Relaxed structures: F-43m CuBr(110) on F-43m InP(100)

3 cells of CuBr(110) on 4 of InP(100), with [001] along [001]; the film is strained by +4.7% and −1.3% in the plane and −2.5% along its normal. The learned potential PET-MAD placed the film on the substrate, for up to three pairs of terminations. DFT then relaxed up to 6 Å on each side of the interface, with the rest of the substrate held and the rest of the film rigid, and the same atoms of each slab alone.

The interface (36 Br, 36 Cu, 32 In and 32 P atoms), relaxed in r2SCAN+rVV10:
136
Lattice="4.162 4.162 0 -8.3241 8.3241 0 0 0 60.48" pbc="T T F"
In -0.001 0.005 7.738
In -4.163 4.167 7.738
P 0.001 2.387 7.945
P 0.001 5.946 7.943
P -4.161 6.549 7.945
P -4.161 10.108 7.943
In -2.08 6.242 9.498
In 2.078 6.243 9.499
In -6.242 10.404 9.498
In -2.084 10.405 9.499
P -2.088 4.161 10.986
P 2.088 4.16 10.986
P -6.25 8.323 10.986
P -2.074 8.322 10.986
In 0 0 12.45
In -4.162 4.162 12.45
In 0 4.162 12.45
In -4.162 8.324 12.45
P 0 2.081 13.921
P -4.162 6.243 13.921
P 0 6.243 13.921
P -4.162 10.405 13.921
In -2.081 2.081 15.393
In 2.081 2.081 15.393
In -6.243 6.243 15.393
In -2.081 6.243 15.393
P -2.081 4.162 16.864
P 2.081 4.162 16.864
P -6.243 8.324 16.864
P -2.081 8.324 16.864
In 0 0 18.336
In -4.162 4.162 18.336
In 0 4.162 18.336
In -4.162 8.324 18.336
P 0 2.081 19.807
P -4.162 6.243 19.807
P 0 6.243 19.807
P -4.162 10.405 19.807
In -2.081 2.081 21.279
In 2.081 2.081 21.279
In -6.243 6.243 21.279
In -2.081 6.243 21.279
P -2.081 4.162 22.75
P 2.081 4.162 22.75
P -6.243 8.324 22.75
P -2.081 8.324 22.75
In 0 0 24.222
In -4.162 4.162 24.222
In 0 4.162 24.222
In -4.162 8.324 24.222
P 0.003 2.078 25.662
P -4.169 6.247 25.724
P -0.045 6.234 25.728
P -4.077 10.407 25.662
In -6.179 10.43 27.037
In 2.086 6.139 27.132
In -2.127 6.274 27.268
In -2.068 10.38 27.258
P -6.447 8.429 28.539
P -2.328 4.073 28.562
P 2.348 4.076 28.69
P -1.94 8.338 28.839
In 0.007 3.899 29.376
Cu -8.244 8.382 29.814
In -4.319 8.391 29.791
Cu -2.369 3.634 30.722
Cu -2.061 8.817 31.045
Br -0.671 2.023 31.439
Br -6.862 7.13 31.635
Br -3.871 5.105 31.743
Cu -5.085 8.414 32.544
Br 0.033 5.316 33.08
Br -5.657 10.714 33.191
Br -2.801 8.043 33.313
Cu 0.37 2.974 33.604
Cu -2.266 5.603 33.577
Cu 1.06 6.164 35.09
Br -6.156 7.387 35.119
Cu -4.406 11.586 35.052
Br -0.707 1.62 35.247
Cu -1.745 9.182 35.228
Br -3.497 4.433 35.288
Cu 0.403 2.781 37.108
Br 0.042 5.197 37.108
Cu -2.372 5.555 37.108
Br -2.733 7.972 37.108
Cu -5.146 8.33 37.108
Br -5.508 10.746 37.108
Br -0.652 1.729 39.046
Br -3.427 4.503 39.046
Cu 1.097 6.249 39.046
Br -6.202 7.278 39.046
Cu -1.678 9.024 39.046
Cu -4.453 11.798 39.046
Cu 0.403 2.781 40.985
Br 0.042 5.197 40.985
Cu -2.372 5.555 40.985
Br -2.733 7.972 40.985
Cu -5.146 8.33 40.985
Br -5.508 10.746 40.985
Br -0.652 1.729 42.923
Br -3.427 4.503 42.923
Cu 1.097 6.249 42.923
Br -6.202 7.278 42.923
Cu -1.678 9.024 42.923
Cu -4.453 11.798 42.923
Cu 0.403 2.781 44.862
Br 0.042 5.197 44.862
Cu -2.372 5.555 44.862
Br -2.733 7.972 44.862
Cu -5.146 8.33 44.862
Br -5.508 10.746 44.862
Br -0.652 1.729 46.8
Br -3.427 4.503 46.8
Cu 1.097 6.249 46.8
Br -6.202 7.278 46.8
Cu -1.678 9.024 46.8
Cu -4.453 11.798 46.8
Br -0.062 5.091 48.604
Br -2.837 7.865 48.604
Br -5.611 10.64 48.604
Cu 0.317 2.691 48.975
Cu -2.458 5.465 48.975
Cu -5.233 8.24 48.975
Br -0.878 1.494 50.666
Br -3.653 4.269 50.666
Cu 0.758 5.902 50.741
Br -6.428 7.044 50.666
Cu -2.017 8.677 50.741
Cu -4.792 11.451 50.741
Cu 0.78 3.133 51.488
Cu -1.995 5.908 51.488
Cu -4.77 8.682 51.488
Br -0.159 4.973 52.718
Br -2.933 7.747 52.718
Br -5.708 10.522 52.718

The strained slab of F-43m CuBr(110) alone (36 Br and 36 Cu atoms), relaxed in r2SCAN+rVV10:
72
Lattice="4.162 4.162 0 -8.3241 8.3241 0 0 0 35.84" pbc="T T F"
Br -6.404 7.062 7.124
Br -0.882 1.507 7.275
Br -3.727 4.293 7.28
Cu 1.32 6.536 8.373
Cu -1.569 9.295 8.362
Cu -4.084 12.1 8.411
Cu 0.405 2.095 9.182
Cu -2.401 4.873 9.162
Cu -5.368 7.626 9.172
Br 0.002 4.717 9.29
Br -2.872 7.492 9.277
Br -5.511 10.289 9.263
Cu 1.002 6.149 10.934
Cu -1.788 8.876 10.906
Cu -4.539 11.702 10.932
Br -0.734 1.578 11.292
Br -3.525 4.351 11.288
Br -6.294 7.095 11.326
Cu 0.417 2.724 13.105
Br 0.055 5.141 13.105
Cu -2.358 5.499 13.105
Br -2.719 7.915 13.105
Cu -5.132 8.274 13.105
Br -5.494 10.69 13.105
Br -0.638 1.672 15.043
Br -3.413 4.447 15.043
Cu 1.111 6.193 15.043
Br -6.188 7.222 15.043
Cu -1.664 8.967 15.043
Cu -4.439 11.742 15.043
Cu 0.417 2.724 16.982
Br 0.055 5.141 16.982
Cu -2.358 5.499 16.982
Br -2.719 7.915 16.982
Cu -5.132 8.274 16.982
Br -5.494 10.69 16.982
Br -0.638 1.672 18.921
Br -3.413 4.447 18.921
Cu 1.111 6.193 18.921
Br -6.188 7.222 18.921
Cu -1.664 8.967 18.921
Cu -4.439 11.742 18.921
Cu 0.417 2.724 20.859
Br 0.055 5.141 20.859
Cu -2.358 5.499 20.859
Br -2.719 7.915 20.859
Cu -5.132 8.274 20.859
Br -5.494 10.69 20.859
Br -0.638 1.672 22.797
Br -3.413 4.447 22.797
Cu 1.111 6.193 22.797
Br -6.188 7.222 22.797
Cu -1.664 8.967 22.797
Cu -4.439 11.742 22.797
Br -0.048 5.034 24.601
Br -2.823 7.809 24.601
Br -5.597 10.584 24.601
Cu 0.331 2.634 24.972
Cu -2.444 5.409 24.972
Cu -5.219 8.184 24.972
Br -0.864 1.438 26.663
Br -3.639 4.213 26.663
Cu 0.772 5.846 26.739
Br -6.414 6.988 26.663
Cu -2.003 8.62 26.739
Cu -4.778 11.395 26.739
Cu 0.794 3.077 27.486
Cu -1.981 5.851 27.486
Cu -4.756 8.626 27.486
Br -0.145 4.916 28.716
Br -2.919 7.691 28.716
Br -5.694 10.466 28.716

The interface (36 Br, 36 Cu, 32 In and 32 P atoms), relaxed in r2SCAN+rVV10:
136
Lattice="4.162 4.162 0 -8.3241 8.3241 0 0 0 60.48" pbc="T T F"
P 0.004 6.188 6.834
P -4.158 10.35 6.834
In -1.606 6.25 8.656
In 1.603 6.253 8.667
In -5.768 10.412 8.656
In -2.56 10.415 8.667
P -2.086 4.17 10.068
P 2.081 4.167 10.065
P -6.248 8.332 10.068
P -2.081 8.329 10.065
In -0.003 0.025 11.563
In -0.002 4.137 11.559
In -4.165 4.187 11.563
In -4.164 8.3 11.559
P 0 2.081 13.028
P -4.162 6.243 13.028
P 0 6.243 13.028
P -4.162 10.405 13.028
In -2.081 2.081 14.499
In 2.081 2.081 14.499
In -6.243 6.243 14.499
In -2.081 6.243 14.499
P -2.081 4.162 15.971
P 2.081 4.162 15.971
P -6.243 8.324 15.971
P -2.081 8.324 15.971
In 0 0 17.442
In -4.162 4.162 17.442
In 0 4.162 17.442
In -4.162 8.324 17.442
P 0 2.081 18.913
P -4.162 6.243 18.913
P 0 6.243 18.913
P -4.162 10.405 18.913
In -2.081 2.081 20.385
In 2.081 2.081 20.385
In -6.243 6.243 20.385
In -2.081 6.243 20.385
P -2.081 4.162 21.857
P 2.081 4.162 21.857
P -6.243 8.324 21.857
P -2.081 8.324 21.857
In 0 0 23.328
In -4.162 4.162 23.328
In 0 4.162 23.328
In -4.162 8.324 23.328
P 0 2.081 24.8
P -4.162 6.243 24.8
P 0 6.243 24.8
P -4.162 10.405 24.8
In -2.07 6.197 26.248
In 2.091 2.115 26.267
In 2.067 6.227 26.305
In -2.093 10.413 26.275
P -2.034 8.28 27.694
P -6.242 8.358 27.73
P 2.148 4.147 27.811
P -2.096 4.165 27.789
In -4.127 8.093 29.102
In 0.035 3.831 29.174
In -4.198 4.459 29.231
In 0.105 0.239 29.321
Br -3.739 10.295 30.537
P -0.782 2.078 30.795
P -4.168 6.319 30.869
Cu -2.118 6.235 31.483
Cu 0.007 3.965 31.84
Br 0.075 6.447 32.012
Cu 0.792 1.444 32.215
Br 2.328 3.487 32.528
Cu -5.28 6.836 32.668
Br -6.554 8.386 33.967
Br -1.031 3.096 34.226
Cu 3.375 4.877 34.167
Cu 0.69 7.482 34.238
Br -3.785 5.696 34.27
Br -3.054 9.289 35.966
Cu -5.442 9.416 36.03
Br 2.501 3.584 36.105
Br -0.378 6.407 36.096
Cu -2.826 6.939 36.116
Cu 0.146 4.04 36.161
Br -1.019 2.94 37.996
Cu 3.504 4.686 37.996
Br -3.794 5.715 37.996
Cu 0.73 7.46 37.996
Br -6.569 8.489 37.996
Cu -2.045 10.235 37.996
Br 2.449 3.634 39.935
Cu 0.036 3.992 39.935
Br -0.326 6.408 39.935
Cu -2.739 6.767 39.935
Br -3.1 9.183 39.935
Cu -5.513 9.541 39.935
Br -1.019 2.94 41.874
Cu 3.504 4.686 41.874
Br -3.794 5.715 41.874
Cu 0.73 7.46 41.874
Br -6.569 8.489 41.874
Cu -2.045 10.235 41.874
Br 2.449 3.634 43.812
Cu 0.036 3.992 43.812
Br -0.326 6.408 43.812
Cu -2.739 6.767 43.812
Br -3.1 9.183 43.812
Cu -5.513 9.541 43.812
Br -1.019 2.94 45.751
Cu 3.504 4.686 45.751
Br -3.794 5.715 45.751
Cu 0.73 7.46 45.751
Br -6.569 8.489 45.751
Cu -2.045 10.235 45.751
Br 2.449 3.634 47.689
Cu 0.036 3.992 47.689
Br -0.326 6.408 47.689
Cu -2.739 6.767 47.689
Br -3.1 9.183 47.689
Cu -5.513 9.541 47.689
Br -1.123 2.834 49.492
Br -3.897 5.608 49.492
Br -6.672 8.383 49.492
Cu 3.418 4.596 49.864
Cu 0.643 7.37 49.864
Cu -2.131 10.145 49.864
Br 2.223 3.399 51.555
Cu -0.303 3.645 51.63
Br -0.552 6.174 51.555
Cu -3.078 6.42 51.63
Br -3.326 8.949 51.555
Cu -5.852 9.194 51.63
Cu -0.281 0.876 52.377
Cu -3.056 3.651 52.377
Cu -5.83 6.425 52.377
Br -1.219 2.715 53.607
Br -3.994 5.49 53.607
Br -6.769 8.265 53.607
